Relaxed structures from a DFT study of Al(N(CH3)2)F2 adsorbed on Al-terminated Al3Ta(110)

They can include metastable forms and reference structures, such as a clean host or a free molecule. Learned potentials proposed many of the starting structures, and made any amorphous part.

A slab (Al67C2F2H6NTa18), relaxed in rev-vdW-DF2 with the first 48 atoms held:
96
Lattice="10.8783 0 0 -2.7196 12.8247 0 0 0 25" pbc="T T F"
Al 1.36 2.138 6
Al 4.079 2.138 6
Al 6.799 2.138 6
Al 9.518 2.138 6
Al -1.36 6.412 6
Al 1.36 6.412 6
Al 4.079 6.412 6
Al 6.799 6.412 6
Al -1.36 10.687 6
Al 1.36 10.687 6
Al 4.079 10.687 6
Al 6.799 10.687 6
Al 0 0 7.36
Ta 2.72 0 7.36
Al 5.439 0 7.36
Ta 8.159 0 7.36
Ta 0 4.275 7.36
Al 2.72 4.275 7.36
Ta 5.439 4.275 7.36
Al 8.159 4.275 7.36
Al 0 8.55 7.36
Ta 2.72 8.55 7.36
Al 5.439 8.55 7.36
Ta 8.159 8.55 7.36
Al 1.36 2.138 8.72
Al 4.079 2.138 8.72
Al 6.799 2.138 8.72
Al 9.518 2.138 8.72
Al -1.36 6.412 8.72
Al 1.36 6.412 8.72
Al 4.079 6.412 8.72
Al 6.799 6.412 8.72
Al -1.36 10.687 8.72
Al 1.36 10.687 8.72
Al 4.079 10.687 8.72
Al 6.799 10.687 8.72
Ta 0 0 10.079
Al 2.72 0 10.079
Ta 5.439 0 10.079
Al 8.159 0 10.079
Al 0 4.275 10.079
Ta 2.72 4.275 10.079
Al 5.439 4.275 10.079
Ta 8.159 4.275 10.079
Ta 0 8.55 10.079
Al 2.72 8.55 10.079
Ta 5.439 8.55 10.079
Al 8.159 8.55 10.079
Al 1.36 2.133 11.391
Al 4.082 2.144 11.411
Al 6.797 2.142 11.44
Al 9.515 2.131 11.386
Al -1.361 6.416 11.413
Al 1.36 6.417 11.416
Al 4.077 6.411 11.405
Al 6.8 6.409 11.405
Al -1.361 10.681 11.411
Al 1.362 10.69 11.415
Al 4.077 10.691 11.419
Al 6.799 10.683 11.413
Ta 2.714 0.008 12.786
Ta 8.166 0.009 12.786
Ta -0.001 4.276 12.772
Ta 5.432 4.265 12.839
Ta 2.718 8.554 12.795
Ta 8.159 8.55 12.789
Al 5.445 0.052 13.047
Al 8.165 4.249 12.974
Al 2.703 4.267 12.967
Al -0.001 8.552 13.011
Al 5.439 8.556 13.027
Al 8.159 12.797 12.977
Al 1.311 2.12 14.004
Al 9.558 2.113 13.989
Al -1.357 6.409 14.048
Al 4.061 6.42 14.032
Al 6.817 6.418 14.026
Al 3.977 2.115 14.089
Al 1.35 6.41 14.055
Al -1.358 10.692 14.051
Al 1.36 10.699 14.051
Al 4.08 10.7 14.056
Al 6.794 10.695 14.054
Al 6.888 2.126 14.186
Al 5.358 3.928 15.618
F 4.017 2.69 15.888
H 8.214 4.195 16.045
N 6.753 2.644 16.125
H 5.551 0.951 16.621
H 8.807 2.653 16.731
C 7.937 3.335 16.676
F 5.173 5.074 16.843
C 6.41 1.51 17.014
H 7.268 0.818 17.085
H 7.726 3.706 17.694
H 6.162 1.866 18.028

A slab (Al67C2F2H6NTa18), relaxed in rev-vdW-DF2 with the first 48 atoms held:
96
Lattice="10.8783 0 0 -2.7196 12.8247 0 0 0 25" pbc="T T F"
Al 1.36 2.138 6
Al 4.079 2.138 6
Al 6.799 2.138 6
Al 9.518 2.138 6
Al -1.36 6.412 6
Al 1.36 6.412 6
Al 4.079 6.412 6
Al 6.799 6.412 6
Al -1.36 10.687 6
Al 1.36 10.687 6
Al 4.079 10.687 6
Al 6.799 10.687 6
Al 0 0 7.36
Ta 2.72 0 7.36
Al 5.439 0 7.36
Ta 8.159 0 7.36
Ta 0 4.275 7.36
Al 2.72 4.275 7.36
Ta 5.439 4.275 7.36
Al 8.159 4.275 7.36
Al 0 8.55 7.36
Ta 2.72 8.55 7.36
Al 5.439 8.55 7.36
Ta 8.159 8.55 7.36
Al 1.36 2.138 8.72
Al 4.079 2.138 8.72
Al 6.799 2.138 8.72
Al 9.518 2.138 8.72
Al -1.36 6.412 8.72
Al 1.36 6.412 8.72
Al 4.079 6.412 8.72
Al 6.799 6.412 8.72
Al -1.36 10.687 8.72
Al 1.36 10.687 8.72
Al 4.079 10.687 8.72
Al 6.799 10.687 8.72
Ta 0 0 10.079
Al 2.72 0 10.079
Ta 5.439 0 10.079
Al 8.159 0 10.079
Al 0 4.275 10.079
Ta 2.72 4.275 10.079
Al 5.439 4.275 10.079
Ta 8.159 4.275 10.079
Ta 0 8.55 10.079
Al 2.72 8.55 10.079
Ta 5.439 8.55 10.079
Al 8.159 8.55 10.079
Al 1.359 2.135 11.415
Al 4.08 2.143 11.412
Al 6.798 2.143 11.412
Al 9.522 2.134 11.418
Al -1.358 6.416 11.405
Al 1.358 6.409 11.414
Al 4.079 6.407 11.414
Al 6.797 6.415 11.406
Al -1.363 10.684 11.442
Al 1.357 10.694 11.385
Al 4.08 10.691 11.392
Al 6.801 10.681 11.41
Ta -0.001 4.27 12.793
Ta 5.439 4.276 12.791
Ta 2.716 8.549 12.772
Ta 8.152 8.559 12.84
Ta 0.009 12.82 12.786
Ta 5.434 12.813 12.785
Al 5.441 0.028 12.977
Al 2.718 4.274 13.01
Al 8.159 4.268 13.026
Al 0.006 8.576 12.975
Al 5.421 8.557 12.968
Al 8.163 12.773 13.045
Al -1.342 6.406 14.027
Al 1.364 6.415 14.049
Al 6.779 6.404 14.032
Al 1.399 10.714 13.989
Al 4.03 10.704 14.006
Al 1.359 2.125 14.053
Al 4.077 2.132 14.051
Al 6.803 2.132 14.054
Al 9.517 2.123 14.053
Al 4.071 6.415 14.054
Al 6.696 10.709 14.088
Al -1.269 10.702 14.186
Al 8.08 8.899 15.62
F 6.736 10.133 15.888
H 0.059 8.641 16.06
N -1.408 10.189 16.125
H 8.261 11.88 16.611
C -0.224 9.504 16.685
H 0.643 10.189 16.741
F 7.902 7.755 16.847
C -1.76 11.322 17.011
H -0.904 12.015 17.091
H -0.44 9.138 17.703
H -2.018 10.966 18.023

A slab (Al67C2F2H6NTa18), relaxed in rev-vdW-DF2 with the first 48 atoms held:
96
Lattice="10.8783 0 0 -2.7196 12.8247 0 0 0 25" pbc="T T F"
Al 1.36 2.138 6
Al 4.079 2.138 6
Al 6.799 2.138 6
Al 9.518 2.138 6
Al -1.36 6.412 6
Al 1.36 6.412 6
Al 4.079 6.412 6
Al 6.799 6.412 6
Al -1.36 10.687 6
Al 1.36 10.687 6
Al 4.079 10.687 6
Al 6.799 10.687 6
Al 0 0 7.36
Ta 2.72 0 7.36
Al 5.439 0 7.36
Ta 8.159 0 7.36
Ta 0 4.275 7.36
Al 2.72 4.275 7.36
Ta 5.439 4.275 7.36
Al 8.159 4.275 7.36
Al 0 8.55 7.36
Ta 2.72 8.55 7.36
Al 5.439 8.55 7.36
Ta 8.159 8.55 7.36
Al 1.36 2.138 8.72
Al 4.079 2.138 8.72
Al 6.799 2.138 8.72
Al 9.518 2.138 8.72
Al -1.36 6.412 8.72
Al 1.36 6.412 8.72
Al 4.079 6.412 8.72
Al 6.799 6.412 8.72
Al -1.36 10.687 8.72
Al 1.36 10.687 8.72
Al 4.079 10.687 8.72
Al 6.799 10.687 8.72
Ta 0 0 10.079
Al 2.72 0 10.079
Ta 5.439 0 10.079
Al 8.159 0 10.079
Al 0 4.275 10.079
Ta 2.72 4.275 10.079
Al 5.439 4.275 10.079
Ta 8.159 4.275 10.079
Ta 0 8.55 10.079
Al 2.72 8.55 10.079
Ta 5.439 8.55 10.079
Al 8.159 8.55 10.079
Al 1.358 2.142 11.418
Al 4.077 2.132 11.42
Al 6.796 2.135 11.413
Al 9.516 2.142 11.413
Al -1.356 6.409 11.401
Al 1.361 6.415 11.439
Al 4.079 6.412 11.385
Al 6.801 6.408 11.41
Al -1.355 10.693 11.391
Al 4.078 10.685 11.38
Al 6.802 10.692 11.409
Al 1.361 10.687 11.453
Ta 8.154 0.003 12.787
Ta -0.005 4.29 12.8
Ta 5.436 4.271 12.79
Ta 2.745 8.545 12.808
Ta 8.167 8.552 12.774
Ta -0.012 12.813 12.798
Al 10.866 0.018 12.996
Al 2.713 4.29 13.041
Al 8.152 4.269 12.998
Al 5.472 8.544 12.959
Al 0.01 8.559 12.977
Al 2.705 12.797 13.041
Al 4.124 6.414 13.985
Al 6.809 6.413 14.05
Al 9.489 6.405 14.021
Al -1.401 10.707 13.995
Al 4.12 10.68 13.969
Al 6.802 10.686 14.047
Al 1.36 2.136 14.059
Al 4.071 2.13 14.059
Al 6.793 2.133 14.05
Al 9.521 2.149 14.053
Al 1.316 6.403 14.164
Al 1.31 10.693 14.221
Al 2.555 8.542 15.57
F 1.479 7.078 15.939
N 1.474 10.083 16.14
H -0.363 9.006 16.238
H 3.195 11.29 16.519
F 3.793 8.388 16.709
C 0.204 9.748 16.821
H -0.423 10.65 16.946
C 2.222 11.05 16.978
H 1.653 11.991 17.08
H 0.4 9.324 17.821
H 2.417 10.634 17.98

A slab (Al67C2F2H6NTa18), relaxed in rev-vdW-DF2 with the first 48 atoms held:
96
Lattice="10.8783 0 0 -2.7196 12.8247 0 0 0 25" pbc="T T F"
Al 1.36 2.138 6
Al 4.079 2.138 6
Al 6.799 2.138 6
Al 9.518 2.138 6
Al -1.36 6.412 6
Al 1.36 6.412 6
Al 4.079 6.412 6
Al 6.799 6.412 6
Al -1.36 10.687 6
Al 1.36 10.687 6
Al 4.079 10.687 6
Al 6.799 10.687 6
Al 0 0 7.36
Ta 2.72 0 7.36
Al 5.439 0 7.36
Ta 8.159 0 7.36
Ta 0 4.275 7.36
Al 2.72 4.275 7.36
Ta 5.439 4.275 7.36
Al 8.159 4.275 7.36
Al 0 8.55 7.36
Ta 2.72 8.55 7.36
Al 5.439 8.55 7.36
Ta 8.159 8.55 7.36
Al 1.36 2.138 8.72
Al 4.079 2.138 8.72
Al 6.799 2.138 8.72
Al 9.518 2.138 8.72
Al -1.36 6.412 8.72
Al 1.36 6.412 8.72
Al 4.079 6.412 8.72
Al 6.799 6.412 8.72
Al -1.36 10.687 8.72
Al 1.36 10.687 8.72
Al 4.079 10.687 8.72
Al 6.799 10.687 8.72
Ta 0 0 10.079
Al 2.72 0 10.079
Ta 5.439 0 10.079
Al 8.159 0 10.079
Al 0 4.275 10.079
Ta 2.72 4.275 10.079
Al 5.439 4.275 10.079
Ta 8.159 4.275 10.079
Ta 0 8.55 10.079
Al 2.72 8.55 10.079
Ta 5.439 8.55 10.079
Al 8.159 8.55 10.079
Al 1.359 2.141 11.413
Al 4.08 2.143 11.416
Al 6.797 2.136 11.405
Al 9.52 2.134 11.405
Al -1.359 6.408 11.413
Al 1.359 6.406 11.411
Al 4.082 6.414 11.415
Al 6.797 6.416 11.419
Al -1.363 10.681 11.386
Al 1.36 10.683 11.391
Al 4.082 10.694 11.411
Al 6.797 10.691 11.44
Ta 2.719 0.001 12.772
Ta 0.001 4.275 12.789
Ta 5.439 4.279 12.796
Ta 2.715 8.558 12.786
Ta 8.167 8.558 12.786
Ta 5.433 12.815 12.84
Al 2.719 4.277 13.011
Al 8.159 4.282 13.026
Al 0.001 8.522 12.977
Al 5.446 8.601 13.046
Al -2.712 12.799 12.974
Al 2.703 12.817 12.968
Al 1.363 2.134 14.048
Al 6.781 2.145 14.032
Al 9.538 2.144 14.026
Al -1.319 10.663 13.99
Al 1.312 10.669 14.004
Al 4.071 2.135 14.055
Al 1.362 6.417 14.051
Al 4.08 6.424 14.051
Al 6.801 6.425 14.056
Al 9.514 6.42 14.054
Al 3.977 10.663 14.089
Al 6.89 10.676 14.186
Al 5.359 12.476 15.619
F 4.018 11.238 15.888
N 6.754 11.191 16.125
H -2.661 12.741 16.056
H 5.551 9.496 16.609
H -2.071 11.195 16.734
C 7.937 11.878 16.681
F 7.896 0.795 16.846
C 6.406 10.056 17.01
H 7.264 9.366 17.089
H 7.724 12.242 17.701
H 6.147 10.412 18.022
